Relaxed structures from a DFT study of a Si dangling bond (backed by two Si and one Ge) near the interface of HfO2/SiO2 on Si0.75Ge0.25(001) strained to Si

They can include metastable forms and reference structures, such as a clean host or a free molecule. Learned potentials proposed many of the starting structures, and made any amorphous part.

A reaction's end (FGe22H4Hf33O130Si100, net moment 1 μB), relaxed in r2SCAN:
290
Lattice="10.8885 0 0 0 10.8885 0 1.0626 -0.3853 38.1647" pbc="T T T"
O 2.843 2.775 0.069
O 8.311 8.145 0.117
Si 4.048 3.873 0.21
Si 9.476 9.281 0.187
Si 1.593 1.759 0.316
Si 1.998 7.068 0.28
Si 4.07 9.4 0.266
Si 7.205 6.991 0.389
Si 7.503 1.813 0.473
Si 9.144 3.583 0.472
Ge 2.828 0.067 1.529
Si 0.244 8.149 1.485
Si 8.516 0.063 1.621
Si 5.678 2.786 1.594
Si 3.07 5.517 1.625
Ge 5.589 8.192 1.617
Ge 8.304 5.4 1.72
Ge 0.067 2.766 1.752
Si 4.296 1.386 2.923
Si 9.81 6.801 2.947
Ge 1.559 4.222 2.983
Si 1.52 9.531 2.956
Ge 7.021 9.626 2.955
Si 6.917 4.101 3.12
Si 4.336 6.818 3.095
Si 9.767 1.304 3.16
Ge 2.934 2.747 4.342
Ge 8.404 8.171 4.333
Si 5.616 0.054 4.36
Si 8.347 2.723 4.413
Si 0.203 5.519 4.421
Si 2.912 8.209 4.356
Si 0.259 -0.035 4.455
Si 5.651 5.483 4.498
Si 6.979 1.379 5.742
Si 1.57 6.86 5.744
Si 1.591 1.377 5.787
Si 4.261 4.115 5.77
Si 9.736 4.106 5.764
Si 7.042 6.841 5.807
Si 9.743 9.529 5.76
Si 4.285 9.561 5.751
Ge 8.359 0.011 7.125
Si 0.212 2.742 7.143
Ge 5.616 2.732 7.132
Si 5.655 8.205 7.145
Si 2.969 0.056 7.152
Ge 2.909 5.485 7.152
Si 8.41 5.483 7.154
Ge 11.073 8.159 7.155
Si 9.742 1.38 8.511
Si 1.546 4.104 8.54
Ge 7.001 4.135 8.53
Si 4.318 6.831 8.53
Si 7.004 9.543 8.543
Ge 1.575 9.577 8.527
Si 4.297 1.386 8.573
Si 9.726 6.808 8.579
Si 5.689 0.037 9.917
Si 11.045 0.012 9.899
Ge 8.362 2.708 9.934
Si 2.952 2.796 9.904
Si 5.636 5.49 9.936
Si 11.097 5.456 9.929
Ge 2.963 8.182 9.945
Si 8.359 8.191 9.92
Si 1.566 1.384 11.142
Si 4.308 4.142 11.349
Si 9.71 4.12 11.265
Si 1.551 6.818 11.311
Si 6.993 6.846 11.282
Si 4.376 9.568 11.275
Si 9.692 9.553 11.322
Si 7.004 1.348 11.376
Ge 2.944 0.054 12.547
Ge 11.07 2.67 12.532
Si 5.66 2.742 12.731
Ge 8.34 5.477 12.679
Si 2.963 5.56 12.705
Ge 5.692 8.216 12.745
Si 11.083 8.19 12.666
Si 8.349 -0.017 12.778
Ge 1.562 4.083 13.886
Si 1.642 9.527 13.905
Si 9.799 1.31 14.04
Si 4.282 1.355 14.046
Si 6.996 4.089 14.13
Si 9.739 6.854 14.067
Si 4.232 6.957 14.168
Ge 7.055 9.551 14.347
Si 2.637 2.505 15.223
Si 10.914 5.221 15.227
Si 0.56 0.149 15.315
Si 8.726 2.956 15.314
Si 5.837 5.745 15.413
Si 5.127 10.531 15.415
Si 8.243 7.83 15.614
O 1.59 1.35 15.725
O 9.816 4.102 15.788
O 7.061 6.735 15.852
Si 3.73 8.607 15.896
H 0.787 5.831 16.336
O 8.179 2.191 16.647
O 3.049 3.305 16.571
O 11.107 10.307 16.744
O 5.123 5.36 16.826
O 2.341 8.707 16.797
F 5.499 0.255 16.862
H 4.684 8.072 16.925
O 8.865 8.068 17.119
Si 1.195 9.408 17.703
O 6.471 3.536 18.047
Si 7.857 2.707 18.149
Si 2.584 3.391 18.117
O 1.061 3.991 18.225
O 10.021 5.918 18.163
Si 5.314 4.644 18.253
Si 9.744 7.501 18.369
O 11.156 8.287 18.406
O 9.221 3.469 18.636
O 2.669 1.919 18.749
O 3.821 4.233 18.775
Si 10.492 4.493 18.803
O 1.913 10.291 18.851
O 7.466 1.495 19.115
O 5.944 5.578 19.421
Si 2.043 0.782 19.692
O 8.956 7.73 19.796
O 11.434 1.314 20.057
O 6.658 10.07 20.136
Si 7.522 0.545 20.404
O 10.714 4.73 20.377
O 9.117 0.251 20.605
Si 6.371 5.191 20.94
O 2.908 0.578 21.035
Si 10.371 1.04 21.217
O 7.814 4.533 21.22
Si 9.169 7.991 21.387
Hf 5.981 8.799 21.456
O 5.264 4.162 21.571
O 6.365 6.661 21.651
O 10.343 8.952 21.739
O 7.058 1.214 21.793
O 3.23 5.756 21.81
Hf 9.696 4.464 21.981
O 4.13 8.229 22.038
O 10.005 2.418 22.067
O 9.302 6.58 22.237
O 7.831 8.571 22.218
O 2.834 3.141 22.315
Si 3.872 4.365 22.335
O 1.53 7.697 22.297
O 11.031 0.282 22.491
Si 2.993 7.183 22.519
O 5.374 10.275 22.723
Hf 3.128 1.033 22.944
O 11.274 4.816 23.295
Hf 0.673 9.233 23.274
O 2.565 9.952 23.441
Hf 7.558 6.632 23.483
Hf 6.559 0.847 23.68
O 4.886 1.958 23.732
O 1.571 1.815 23.887
O 3.823 4.599 23.994
O 6.449 5.002 23.966
Hf 10.416 1.538 24.115
O 8.84 4.858 24.1
O 8.388 1.974 24.16
O 3.323 7.203 24.194
O 5.858 7.608 24.191
Hf 1.828 3.829 24.32
Hf 4.42 9.188 24.27
O 11.441 7.825 24.808
Hf 10.409 6.029 24.881
O 8.708 7.446 24.937
O 10.617 10.596 24.884
O 6.201 10.142 25.037
Hf 5.019 5.917 25.132
O 3.697 0.336 25.204
Hf 7.483 3.601 25.16
O 10.98 3.075 25.408
O 1.36 5.478 25.615
O 6.56 1.666 25.695
Hf 4.523 2.195 25.87
O 2.699 3.01 26.046
O 5.568 4.007 26.079
Hf 2.136 7.314 26.155
O 3.696 8.769 26.174
O 6.681 6.265 26.471
O 3.739 6.019 26.655
O 8.583 9.763 26.669
O 9.77 5.99 26.757
Hf 6.799 -0.251 26.901
Hf 8.278 7.58 26.931
Hf 10.502 10.414 26.936
O 1.437 0.771 26.995
O 1.261 9.115 27.015
Hf 3.001 10.469 27.049
O 7.977 3.75 27.052
O 9.906 1.447 27.176
Hf 0.922 2.711 27.302
O 4.672 0.883 27.5
O 6.474 8.809 27.702
Hf 6.491 4.909 28.039
O 1.925 6.898 28.218
O 9.954 7.94 28.167
O 7.248 1.125 28.337
O 10.371 3.907 28.348
Hf 8.858 2.488 28.521
O 2.223 3.786 28.466
O 4.887 3.66 28.601
Hf 3.359 5.467 28.639
O 8.004 6.165 28.696
Hf 9.937 5.848 28.896
O 5.206 6.382 28.994
O 2.753 9.714 29.011
O 10.601 10.329 29.021
Hf 0.815 8.506 29.123
Hf 5.581 1.872 29.349
O 0.908 1.861 29.494
O 7.282 3.462 29.548
Hf 5.749 8.321 29.534
O 5.392 10.476 29.806
O 3.712 1.499 30.043
Hf 2.341 2.963 30.345
O 11.05 6.931 30.26
O 9.26 1.874 30.418
O 2.887 5.107 30.526
O 7.366 8.199 30.512
Hf 10.883 0.484 30.73
Hf 3.587 10.354 30.664
O 9.52 4.659 30.881
O 4.384 8.461 31.033
O 0.904 9.355 31.032
O 5.835 2.496 31.383
Hf 7.912 3.236 31.537
O 1.93 0.85 31.747
O 1.038 3.681 31.797
Si 10.559 4.496 32.099
Si 7.693 8.399 32.081
O 3.486 3.374 32.215
O 7.057 4.923 32.214
O 9.154 7.838 32.349
Hf 11.147 7.861 32.284
O 9.864 0.087 32.422
O 2.375 7.205 32.405
O 7.444 9.947 32.454
Hf 2.495 5.177 32.602
Si 4.816 2.594 32.657
O 7.789 1.7 32.775
O 11.216 5.806 32.767
O 3.196 9.831 32.845
O 6.482 7.585 32.896
O 4.246 1.111 33.031
Si 8.391 0.239 33.064
Si 2.733 0.469 33.134
O 4.707 5.936 33.082
Hf 4.037 7.944 33.102
O 9.738 3.579 33.198
Si 6.357 5.931 33.229
O 5.426 3.315 33.989
O 11.184 8.715 34.075
O 1.91 0.775 34.453
O 2.421 5.182 34.565
O 7.169 5.833 34.642
O 8.245 0.055 34.688
Si 9.961 3.427 34.859
O 3.399 7.597 34.96
O 11.49 2.879 35.196
O 8.771 2.499 35.401
O 9.622 4.907 35.401
O 9.244 7.464 35.382
O 3.472 2.54 35.468
Si 5.099 2.793 35.516
Si 10.744 8.131 35.505
Si 1.94 1.959 35.571
Si 8.473 6.054 35.597
Si 2.422 6.435 35.585
Si 7.788 1.231 35.697
O 6.176 1.559 35.653
O 11.804 6.966 35.869
O 5.436 3.79 36.766
O 10.805 9.208 36.754
O 1.847 1.271 37.035
O 2.835 5.862 37.054
O 7.862 5.98 37.101
O 8.112 0.767 37.202
H 5.786 9.588 37.225
H 10.707 3.637 37.321
O 4.019 7.916 37.955

A reaction's end (FGe22H4Hf33O130Si100, net moment 1 μB), relaxed in r2SCAN:
290
Lattice="10.8885 0 0 0 10.8885 0 1.0626 -0.3853 38.1647" pbc="T T T"
O 2.843 2.789 0.073
O 8.314 8.156 0.118
Si 4.05 3.886 0.209
Si 9.478 9.294 0.186
Si 1.596 1.77 0.321
Si 2.004 7.084 0.286
Si 4.075 9.414 0.265
Si 7.208 7.002 0.392
Si 7.507 1.825 0.478
Si 9.149 3.596 0.472
Ge 2.836 0.082 1.529
Si 0.25 8.167 1.486
Si 8.524 0.077 1.624
Si 5.683 2.803 1.595
Si 3.079 5.533 1.626
Ge 5.595 8.209 1.617
Ge 8.312 5.415 1.721
Ge 0.073 2.783 1.754
Si 4.302 1.403 2.923
Si 9.817 6.818 2.947
Ge 1.566 4.239 2.982
Si 1.528 9.55 2.956
Ge 7.028 9.642 2.954
Si 6.923 4.119 3.121
Si 4.344 6.834 3.097
Si 9.775 1.321 3.162
Ge 2.943 2.767 4.341
Ge 8.413 8.19 4.332
Si 5.624 0.072 4.357
Si 8.355 2.743 4.412
Si 0.213 5.539 4.419
Si 2.921 8.229 4.354
Si 0.27 -0.014 4.455
Si 5.662 5.504 4.499
Si 6.986 1.399 5.738
Si 1.578 6.885 5.74
Si 1.601 1.4 5.787
Si 4.269 4.138 5.769
Si 9.746 4.127 5.762
Si 7.054 6.863 5.807
Si 4.297 9.58 5.75
Si 9.752 9.551 5.758
Ge 8.369 0.037 7.119
Si 2.982 0.077 7.147
Si 0.224 2.767 7.141
Ge 5.626 2.753 7.126
Ge 2.92 5.517 7.146
Si 5.671 8.229 7.148
Si 8.425 5.507 7.152
Ge 11.083 8.182 7.153
Si 9.75 1.406 8.505
Si 1.558 4.14 8.531
Ge 7.014 4.156 8.521
Si 4.333 6.856 8.529
Ge 1.587 9.601 8.522
Si 7.022 9.57 8.545
Si 4.309 1.406 8.567
Si 9.738 6.834 8.581
Si 11.054 0.038 9.886
Si 5.707 0.067 9.915
Ge 8.376 2.739 9.929
Si 2.968 2.831 9.881
Si 5.651 5.507 9.928
Si 11.112 5.486 9.932
Ge 2.982 8.215 9.939
Si 8.375 8.218 9.925
Si 1.568 1.435 11.105
Si 4.329 4.151 11.34
Si 9.714 4.156 11.266
Si 1.582 6.844 11.308
Si 7.004 6.866 11.277
Si 4.39 9.607 11.274
Si 9.716 9.577 11.326
Si 7.018 1.384 11.376
Ge 2.97 0.149 12.491
Ge 11.079 2.703 12.514
Si 5.683 2.772 12.749
Ge 8.349 5.51 12.687
Si 3 5.573 12.684
Ge 5.693 8.236 12.74
Si 11.117 8.219 12.659
Si 8.362 0.017 12.766
Ge 1.59 4.104 13.858
Si 1.662 9.634 13.856
Si 9.799 1.355 14.028
Si 4.316 1.364 14.064
Si 9.775 6.882 14.059
Si 7 4.137 14.163
Si 4.254 6.947 14.175
Ge 7.08 9.567 14.331
Si 2.663 2.539 15.215
Si 10.951 5.242 15.211
Si 0.564 0.216 15.277
Si 8.746 2.994 15.291
Si 3.268 8.8 15.335
Si 5.069 10.425 15.33
Si 5.86 5.809 15.443
Si 8.291 7.87 15.605
O 1.588 1.414 15.724
O 9.844 4.133 15.772
O 7.099 6.792 15.86
H 0.832 5.843 16.319
O 8.251 2.196 16.638
O 3.074 3.354 16.558
O 11.194 10.291 16.684
O 2.479 8.697 16.799
O 5.13 5.509 16.872
O 8.925 8.123 17.106
Si 1.291 9.419 17.659
O 6.484 3.581 17.876
Si 7.888 2.804 18.091
Si 2.624 3.421 18.11
O 10.093 5.967 18.144
O 1.098 4.009 18.249
Si 5.346 4.685 18.237
Si 9.818 7.549 18.346
O 11.239 8.315 18.375
O 9.234 3.559 18.607
O 2.75 1.942 18.729
O 3.862 4.261 18.765
Si 10.533 4.545 18.804
O 1.967 10.331 18.808
O 7.47 1.643 19.128
H 6.561 10.092 19.131
O 6.04 5.481 19.455
F 5.199 8.341 19.529
Si 2.122 0.804 19.672
O 9.021 7.787 19.761
O 0.645 1.379 20.063
O 6.783 10.234 20.06
Si 7.648 0.739 20.429
O 10.706 4.763 20.384
O 9.212 0.385 20.564
O 2.976 0.565 21.015
Si 6.348 5.117 20.996
Si 10.485 1.11 21.232
O 7.796 4.486 21.314
Hf 5.796 8.653 21.314
Si 9.11 8.01 21.37
O 5.219 4.09 21.58
O 6.254 6.584 21.71
O 7.097 1.244 21.818
O 3.197 5.721 21.848
O 10.234 8.992 21.834
Hf 9.709 4.499 22.009
O 10.074 2.455 22.1
O 7.704 8.545 22.063
O 9.246 6.591 22.21
O 4.083 8.184 22.217
O 2.784 3.106 22.324
O 1.476 7.67 22.323
Si 3.834 4.315 22.355
O 11.103 0.299 22.483
Si 2.918 7.118 22.597
O 5.302 10.28 22.668
Hf 3.119 0.988 22.951
O 11.28 4.842 23.321
Hf 11.526 9.221 23.31
Hf 7.515 6.618 23.483
O 2.527 9.932 23.465
Hf 6.514 0.795 23.677
O 4.864 1.938 23.726
O 1.58 1.792 23.946
O 3.81 4.54 24.016
O 6.442 4.973 23.987
Hf 10.415 1.524 24.136
O 8.834 4.849 24.102
O 8.385 1.942 24.164
O 5.828 7.557 24.247
Hf 4.418 9.15 24.247
O 3.26 7.12 24.257
Hf 1.807 3.804 24.354
O 11.417 7.803 24.841
Hf 10.387 6.015 24.916
O 8.674 7.428 24.941
O 10.591 10.569 24.881
O 6.198 10.094 25.011
O 3.698 0.315 25.205
Hf 7.479 3.565 25.158
Hf 4.998 5.871 25.162
O 10.954 3.061 25.424
O 6.537 1.619 25.677
O 1.326 5.448 25.67
Hf 4.5 2.173 25.867
O 2.682 2.996 26.083
O 5.562 3.967 26.093
Hf 2.123 7.287 26.181
O 3.673 8.75 26.167
O 6.66 6.236 26.499
O 3.727 5.985 26.688
O 8.563 9.743 26.674
O 9.725 5.966 26.778
Hf 6.779 -0.272 26.889
Hf 8.25 7.559 26.942
Hf 10.484 10.388 26.947
O 1.417 0.748 26.991
O 1.243 9.093 27.029
Hf 2.985 10.445 27.044
O 7.961 3.717 27.055
O 9.891 1.422 27.178
Hf 0.91 2.691 27.328
O 4.654 0.867 27.503
O 6.449 8.794 27.704
Hf 6.477 4.882 28.056
O 1.925 6.889 28.25
O 9.937 7.92 28.174
O 7.229 1.098 28.33
O 10.349 3.885 28.36
Hf 8.841 2.459 28.524
O 2.2 3.775 28.494
O 4.869 3.645 28.624
Hf 3.352 5.45 28.668
O 7.982 6.144 28.722
Hf 9.913 5.827 28.914
O 5.197 6.363 29.018
O 2.738 9.702 29.013
O 10.582 10.311 29.028
Hf 11.687 8.486 29.132
Hf 5.563 1.846 29.354
O 0.897 1.839 29.499
Hf 5.736 8.306 29.542
O 7.269 3.433 29.554
O 5.376 10.464 29.816
O 3.696 1.482 30.053
O 11.029 6.914 30.272
O 9.245 1.851 30.423
Hf 2.327 2.943 30.365
O 7.357 8.2 30.517
O 2.878 5.084 30.554
Hf 10.867 0.466 30.737
Hf 3.568 10.337 30.668
O 9.507 4.64 30.892
O 4.368 8.446 31.037
O 0.893 9.339 31.038
O 5.821 2.477 31.39
Hf 7.897 3.216 31.545
O 1.916 0.835 31.757
O 1.022 3.66 31.813
Si 10.544 4.48 32.11
Si 7.683 8.386 32.088
O 3.47 3.35 32.237
O 7.043 4.904 32.22
Hf 11.136 7.844 32.291
O 9.852 0.071 32.432
O 2.362 7.185 32.414
O 9.142 7.822 32.357
O 7.432 9.93 32.474
Hf 2.482 5.157 32.622
Si 4.806 2.573 32.667
O 7.777 1.684 32.785
O 11.203 5.789 32.778
O 6.468 7.567 32.895
O 3.179 9.813 32.851
O 4.237 1.089 33.041
Si 8.38 0.225 33.078
Si 2.722 0.453 33.143
O 4.696 5.919 33.097
Hf 4.025 7.928 33.106
O 9.722 3.565 33.21
Si 6.346 5.916 33.235
O 5.423 3.297 33.993
O 11.178 8.706 34.078
O 1.903 0.765 34.464
O 2.408 5.175 34.585
O 7.165 5.825 34.647
O 8.239 0.048 34.704
Si 9.952 3.42 34.869
O 3.39 7.592 34.966
O 11.481 2.871 35.202
O 8.761 2.495 35.414
O 9.616 4.902 35.409
O 9.239 7.461 35.386
O 3.466 2.535 35.474
Si 5.093 2.786 35.522
Si 10.738 8.13 35.51
Si 1.934 1.953 35.577
Si 8.469 6.051 35.602
Si 2.414 6.433 35.597
Si 7.781 1.225 35.71
O 6.168 1.551 35.669
O 11.796 6.966 35.883
O 5.434 3.793 36.763
O 10.802 9.216 36.751
O 1.845 1.272 37.045
O 2.833 5.87 37.067
O 7.859 5.985 37.108
O 8.11 0.765 37.215
H 5.79 9.601 37.224
H 10.715 3.65 37.323
O 4.024 7.929 37.955

A reaction's end (FGe22H4Hf33O130Si100, net moment 1 μB), relaxed in r2SCAN:
290
Lattice="10.8885 0 0 0 10.8885 0 1.0626 -0.3853 38.1647" pbc="T T T"
O 2.787 2.823 0.069
O 8.249 8.196 0.104
Si 4.003 3.909 0.207
Si 9.428 9.316 0.176
Si 4 9.44 0.24
Si 1.548 1.795 0.316
Si 1.944 7.1 0.281
Si 7.156 7.028 0.375
Si 7.457 1.851 0.471
Si 9.089 3.625 0.458
Ge 2.774 0.105 1.519
Si 0.185 8.183 1.477
Si 8.468 0.103 1.611
Si 5.626 2.822 1.585
Si 3.024 5.557 1.619
Ge 5.523 8.23 1.581
Ge 10.898 2.807 1.735
Ge 8.249 5.441 1.709
Si 4.233 1.431 2.908
Si 9.743 6.848 2.936
Si 1.455 9.577 2.94
Ge 6.947 9.673 2.917
Ge 1.493 4.271 2.96
Si 9.707 1.353 3.149
Si 6.855 4.149 3.106
Si 4.277 6.869 3.081
Si 5.548 0.095 4.333
Ge 2.862 2.794 4.315
Ge 8.321 8.225 4.296
Si 2.845 8.258 4.337
Si 0.193 0.012 4.439
Si 8.281 2.772 4.396
Si 0.136 5.564 4.399
Si 5.587 5.534 4.481
Si 6.902 1.426 5.712
Si 4.182 4.166 5.738
Si 9.665 4.161 5.743
Si 1.493 6.913 5.718
Si 4.214 9.613 5.728
Si 9.651 9.583 5.722
Si 1.518 1.435 5.764
Si 6.969 6.905 5.781
Si 2.891 0.108 7.119
Ge 8.28 0.069 7.098
Ge 5.531 2.775 7.093
Si 11.027 2.8 7.121
Ge 2.829 5.537 7.118
Si 8.336 5.548 7.119
Ge 10.968 8.204 7.108
Si 5.578 8.263 7.126
Si 4.21 1.44 8.543
Si 9.651 1.451 8.482
Si 1.466 4.172 8.517
Ge 6.909 4.202 8.463
Si 4.226 6.887 8.494
Ge 1.452 9.642 8.455
Si 6.926 9.609 8.521
Si 9.642 6.862 8.562
Si 5.606 0.106 9.892
Si 10.954 0.078 9.851
Ge 8.273 2.811 9.879
Si 2.869 2.858 9.87
Si 5.543 5.527 9.881
Si 11.013 5.513 9.92
Ge 2.816 8.234 9.855
Si 8.273 8.25 9.897
Si 1.459 1.466 11.095
Si 6.9 6.87 11.221
Si 4.213 9.62 11.155
Si 6.914 1.476 11.32
Si 4.226 4.192 11.319
Si 9.617 4.188 11.261
Si 1.464 6.881 11.298
Si 9.618 9.619 11.284
Ge 2.862 0.156 12.451
Ge 10.962 2.713 12.527
Ge 5.454 8.184 12.564
Si 8.268 0.11 12.664
Si 5.589 2.844 12.742
Si 2.873 5.586 12.673
Ge 8.257 5.56 12.675
Si 10.995 8.263 12.651
Si 1.553 9.662 13.845
Ge 1.459 4.139 13.877
Ge 6.703 9.716 13.904
Si 4.178 1.423 13.993
Si 9.68 1.363 14.053
Si 9.639 6.954 14.07
Si 6.932 4.205 14.172
Si 4.137 6.946 14.157
Si 2.554 2.555 15.204
Si 10.82 5.301 15.211
Si 0.468 0.221 15.308
Si 8.649 3.025 15.319
Si 3.166 8.812 15.296
Si 4.93 10.487 15.267
Si 5.834 5.926 15.432
O 1.476 1.441 15.74
O 6.9 7.135 15.731
O 9.728 4.187 15.788
Si 8.343 7.896 15.82
H 8.215 9.371 15.78
H 0.698 5.903 16.324
O 3.126 3.278 16.541
O 8.204 2.203 16.661
O 11.142 10.267 16.714
F 5.353 -0.018 16.772
O 2.425 8.684 16.785
O 5.255 5.498 16.898
O 8.884 7.633 17.326
Si 1.245 9.383 17.678
Si 2.736 3.308 18.111
O 6.625 3.613 18.084
Si 7.954 2.692 18.185
O 1.208 3.853 18.278
Si 5.436 4.686 18.277
O 10.313 5.794 18.363
O 11.226 8.26 18.405
Si 9.908 7.336 18.518
O 2.848 1.832 18.734
O 9.364 3.363 18.675
O 3.961 4.176 18.747
O 1.949 10.266 18.834
Si 10.671 4.326 18.916
O 7.509 1.483 19.14
O 6.003 5.602 19.489
Si 2.154 0.741 19.689
O 9.111 7.602 19.924
O 0.681 1.333 20.084
O 6.796 10.018 20.163
Si 7.636 0.512 20.418
O 10.872 4.505 20.498
O 9.244 0.253 20.576
O 3.013 0.514 21.033
Si 6.447 5.163 20.988
Si 10.495 1.018 21.23
O 7.899 4.507 21.237
Si 9.262 7.927 21.498
Hf 6.075 8.757 21.48
O 5.341 4.124 21.604
O 6.449 6.618 21.722
O 7.179 1.157 21.822
O 3.299 5.715 21.835
O 10.392 8.942 21.832
O 10.071 2.355 22.123
Hf 9.759 4.399 22.05
O 4.221 8.181 22.057
O 2.905 3.095 22.317
O 1.611 7.675 22.306
O 7.906 8.51 22.284
Si 3.938 4.32 22.356
O 9.409 6.526 22.356
O 11.173 0.256 22.493
Si 3.07 7.147 22.537
O 5.475 10.221 22.741
Hf 3.191 1 22.945
O 11.335 4.773 23.345
Hf 0.769 9.206 23.314
O 2.665 9.916 23.456
Hf 7.615 6.587 23.552
Hf 6.638 0.805 23.701
O 4.953 1.903 23.736
O 1.652 1.786 23.923
O 3.885 4.544 24.018
O 6.506 4.95 24.002
Hf 10.492 1.498 24.134
O 8.46 1.932 24.203
O 8.898 4.807 24.164
O 3.39 7.16 24.214
O 5.92 7.564 24.247
Hf 4.497 9.15 24.296
Hf 1.892 3.794 24.361
O 11.517 7.789 24.831
Hf 10.468 6.002 24.911
O 10.683 10.553 24.897
O 8.773 7.421 24.985
O 6.262 10.11 25.063
O 3.755 0.303 25.232
Hf 7.54 3.555 25.202
Hf 5.07 5.87 25.163
O 11.041 3.027 25.435
O 6.613 1.628 25.718
O 1.416 5.442 25.654
Hf 4.574 2.155 25.879
O 2.757 2.978 26.087
O 5.62 3.966 26.117
Hf 2.196 7.281 26.186
O 3.749 8.739 26.196
O 6.735 6.229 26.497
O 3.795 5.985 26.685
O 8.633 9.737 26.696
O 9.829 5.96 26.789
Hf 6.854 10.612 26.929
O 1.482 0.738 27.014
Hf 8.327 7.553 26.968
O 1.312 9.084 27.037
Hf 10.552 10.383 26.959
O 8.027 3.722 27.091
Hf 3.05 10.441 27.068
O 9.947 1.414 27.2
Hf 0.968 2.678 27.333
O 4.715 0.867 27.525
O 6.515 8.786 27.724
Hf 6.537 4.884 28.07
O 1.981 6.875 28.245
O 10.003 7.917 28.191
O 7.289 1.098 28.367
O 10.417 3.874 28.374
Hf 8.905 2.456 28.549
O 2.26 3.761 28.494
O 4.923 3.653 28.64
Hf 3.411 5.434 28.669
O 8.053 6.14 28.722
Hf 9.985 5.816 28.919
O 5.251 6.362 29.022
O 2.795 9.692 29.032
O 10.643 10.303 29.039
Hf 0.863 8.479 29.144
Hf 5.613 1.851 29.369
O 0.938 1.831 29.509
O 7.318 3.43 29.57
Hf 5.773 8.306 29.551
O 5.425 10.464 29.831
O 3.741 1.483 30.061
O 11.094 6.905 30.28
O 9.297 1.853 30.448
Hf 2.363 2.939 30.369
O 7.394 8.187 30.519
O 2.913 5.087 30.551
Hf 3.62 10.342 30.685
Hf 10.911 0.458 30.752
O 9.543 4.646 30.886
O 4.407 8.447 31.051
O 0.933 9.335 31.051
O 5.854 2.483 31.401
Hf 7.936 3.218 31.557
O 1.955 0.835 31.76
O 1.052 3.662 31.814
Si 10.575 4.483 32.108
Si 7.713 8.376 32.091
O 3.495 3.352 32.235
O 7.066 4.906 32.211
Hf 11.165 7.842 32.297
O 9.883 0.062 32.441
O 2.389 7.19 32.419
O 9.171 7.806 32.357
O 7.465 9.921 32.473
Hf 2.511 5.161 32.619
Si 4.832 2.579 32.67
O 7.803 1.676 32.784
O 11.231 5.788 32.784
O 6.492 7.564 32.895
O 3.216 9.817 32.864
O 4.266 1.096 33.05
Si 8.407 0.218 33.08
O 4.712 5.918 33.089
Hf 4.051 7.929 33.115
Si 2.752 0.455 33.151
O 9.733 3.572 33.198
Si 6.362 5.912 33.226
O 5.433 3.316 33.996
O 11.187 8.72 34.076
O 1.912 0.768 34.457
O 2.422 5.176 34.582
O 7.17 5.816 34.639
O 8.245 0.049 34.705
Si 9.952 3.426 34.861
O 3.404 7.587 34.971
O 11.481 2.878 35.187
O 8.757 2.502 35.399
O 9.619 4.908 35.399
O 9.24 7.465 35.374
O 3.463 2.539 35.465
Si 5.089 2.798 35.52
Si 10.736 8.139 35.503
Si 1.93 1.961 35.566
Si 8.47 6.055 35.593
Si 2.415 6.435 35.592
Si 7.775 1.233 35.697
O 6.162 1.561 35.656
O 11.798 6.976 35.87
O 10.782 9.223 36.744
O 5.414 3.803 36.764
O 1.818 1.283 37.031
O 2.809 5.867 37.068
O 7.845 5.993 37.09
O 8.087 0.78 37.206
H 5.705 9.629 37.194
H 10.657 3.675 37.308
O 3.937 7.964 37.942
